Relaxed structures: C2/c Nb2O5(001) on P-1 Te3SeO8(001)

1 cell of Nb2O5(001) on 1 of Te3SeO8(001), with [010] along [100]; the film is strained by +1.2% and −1.0% in the plane and +0.0% along its normal. The learned potential PET-MAD placed the film on the substrate, for up to three pairs of terminations. DFT then relaxed up to 6 Å on each side of the interface, with the rest of the substrate held and the rest of the film rigid, and the same atoms of each slab alone.

The interface (14 Nb, 67 O, 4 Se and 12 Te atoms), relaxed in r2SCAN+rVV10:
97
Lattice="4.8199 0 0 2.3746 6.4616 0 0 0 56" pbc="T T F"
O 1.799 0.984 7.464
Se 3.031 2.131 7.734
O 2.147 3.495 8.293
Te 3.139 6.082 8.822
O 4.732 5.043 8.865
O 3.801 1.571 9.137
Te 5.721 3.761 10.112
O 1.283 0.805 10.257
O 2.183 5.164 10.373
Te 2.824 1.002 11.466
O 2.338 2.853 11.514
O 4.86 4.709 11.684
O 1.693 0.482 12.935
O 4.239 2.311 13.058
Te 3.732 4.142 13.137
O 4.357 0.017 14.223
O 5.27 4.356 14.323
Te 0.82 1.391 14.492
O 2.76 3.561 15.449
O 1.817 0.091 15.698
Te 5.787 5.529 15.748
O 4.395 1.631 16.332
Se 3.497 3.005 16.883
O 4.746 4.161 17.127
O 6.811 5.749 18.636
Se 0.866 0.443 18.88
O 4.788 1.817 19.431
Te 5.77 4.381 20.015
O 2.546 3.357 20.066
O 3.977 6.348 20.315
Te 3.543 2.057 21.272
O 6.287 5.554 21.441
O 4.825 3.431 21.541
Te 3.005 5.767 22.627
O 4.944 1.137 22.706
O 2.67 2.966 22.829
O 6.696 5.201 24.064
O 2.033 0.638 24.275
Te 1.56 2.497 24.32
O 4.626 4.803 25.455
O 3.042 2.753 25.55
Te 5.881 6.261 25.602
O 5.402 1.91 26.627
O 2.096 5.046 26.884
Te 3.634 3.984 26.968
O 2.352 0.063 27.367
Se 1.234 1.201 28.007
O 2.294 2.443 28.572
O 3.631 4.975 29.303
O 6.053 4.12 30.312
O 2.7 0.662 30.523
Nb 4.589 5.289 30.747
Nb 2.272 2.592 30.79
O 3.792 3.341 31.512
O 3.106 5.879 31.985
O 1.274 2.29 32.266
O 5.483 4.869 32.901
O 3.937 1.226 33.501
Nb 4.623 3.037 33.511
Nb 6.976 5.901 33.536
O 3.105 4.048 34.163
O 1.341 0.123 34.699
O 5.599 3.021 35.026
O 6.209 5.565 35.547
Nb 2.33 0.145 36.208
O 2.989 1.946 36.199
Nb 2.299 3.733 36.188
O 3.8 4.784 36.849
O 0.795 0.85 37.37
O 6.14 3.764 37.703
O 5.51 6.287 38.225
Nb 4.634 0.876 38.885
O 3.944 2.668 38.874
Nb 4.6 4.465 38.865
O 3.101 5.513 39.526
O 1.341 1.58 40.045
O 5.588 4.488 40.379
O 3.827 0.56 40.902
Nb 2.291 5.191 41.542
Nb 2.322 1.603 41.563
O 2.981 3.404 41.553
O 3.792 6.241 42.203
O 5.607 2.307 42.724
O 6.134 5.237 43.063
O 3.128 1.288 43.584
Nb 4.637 2.284 44.225
O 3.957 4.122 44.311
Nb 4.602 5.91 44.265
O 0.75 0.525 44.887
O 1.364 3.142 45.301
O 5.557 5.978 45.825
O 3.825 2.039 46.252
Nb 2.264 2.896 46.808
Nb 4.61 0.165 47.138
O 2.635 4.705 47.38
O 1.224 1.552 47.596
O 3.674 0.393 48.534

The slab of P-1 Te3SeO8(001) alone (32 O, 4 Se and 12 Te atoms), relaxed in r2SCAN+rVV10:
48
Lattice="4.8199 0 0 2.3746 6.4616 0 0 0 34.56" pbc="T T F"
O 1.799 0.984 6.869
Se 3.031 2.131 7.139
O 2.147 3.495 7.697
Te 3.139 6.082 8.227
O 4.732 5.043 8.27
O 3.801 1.571 8.541
Te 5.721 3.761 9.517
O 1.283 0.805 9.662
O 2.183 5.164 9.777
Te 2.824 1.002 10.871
O 2.338 2.853 10.919
O 4.86 4.709 11.089
O 1.693 0.482 12.34
O 4.239 2.311 12.462
Te 3.732 4.142 12.542
O 4.357 0.017 13.628
O 5.27 4.356 13.728
Te 0.82 1.391 13.896
O 2.76 3.561 14.853
O 1.817 0.091 15.102
Te 5.787 5.529 15.153
O 4.395 1.631 15.737
Se 3.497 3.005 16.288
O 4.746 4.161 16.532
O 6.811 5.749 18.041
Se 0.866 0.443 18.285
O 4.788 1.817 18.836
Te 5.77 4.381 19.42
O 2.546 3.357 19.471
O 3.977 6.348 19.72
Te 3.543 2.057 20.677
O 6.287 5.554 20.845
O 4.825 3.431 20.945
Te 3.005 5.767 22.031
O 4.944 1.137 22.111
O 2.67 2.966 22.233
O 6.703 5.212 23.485
O 2.05 0.589 23.624
Te 1.554 2.428 23.692
O 4.547 4.749 24.789
O 3.092 2.636 24.89
Te 5.834 6.13 25.055
O 5.384 1.879 26.032
Te 3.597 3.817 26.324
O 1.995 4.833 26.273
O 4.559 6.391 26.862
Se 1.337 1.31 27.43
O 2.595 2.438 27.668

The strained slab of C2/c Nb2O5(001) alone (14 Nb and 35 O atoms), relaxed in r2SCAN+rVV10:
49
Lattice="4.8199 0 0 2.3746 6.4616 0 0 0 33.6" pbc="T T F"
O 3.638 4.897 7.171
O 6.027 3.791 8.116
O 2.632 0.629 8.318
Nb 4.586 5.161 8.551
Nb 2.249 2.437 8.881
O 3.812 3.292 9.451
O 3.136 5.809 9.857
O 1.35 2.191 10.391
O 5.532 4.798 10.821
O 3.942 1.206 11.377
Nb 2.187 5.886 11.413
Nb 4.608 3.04 11.47
O 3.091 4.043 12.097
O 1.338 0.104 12.606
O 5.56 3.015 12.995
O 6.204 5.568 13.464
Nb 2.325 0.149 14.125
O 2.985 1.95 14.115
Nb 2.294 3.737 14.105
O 3.795 4.787 14.765
O 0.79 0.854 15.286
O 6.135 3.768 15.62
O 5.505 6.291 16.142
Nb 4.629 0.88 16.802
O 3.939 2.671 16.791
Nb 4.595 4.468 16.782
O 3.096 5.517 17.443
O 1.336 1.584 17.961
O 5.583 4.492 18.295
O 3.822 0.564 18.818
Nb 2.317 1.607 19.479
O 2.977 3.407 19.47
Nb 2.286 5.195 19.459
O 3.787 6.245 20.119
O 5.602 2.311 20.641
O 6.129 5.241 20.98
O 3.123 1.292 21.5
Nb 4.633 2.288 22.142
O 3.952 4.126 22.228
Nb 4.598 5.914 22.182
O 0.745 0.529 22.804
O 1.36 3.146 23.218
O 5.552 5.982 23.741
O 3.82 2.043 24.168
Nb 2.259 2.9 24.724
Nb 4.605 0.169 25.054
O 2.631 4.709 25.297
O 1.22 1.556 25.512
O 3.669 0.396 26.451
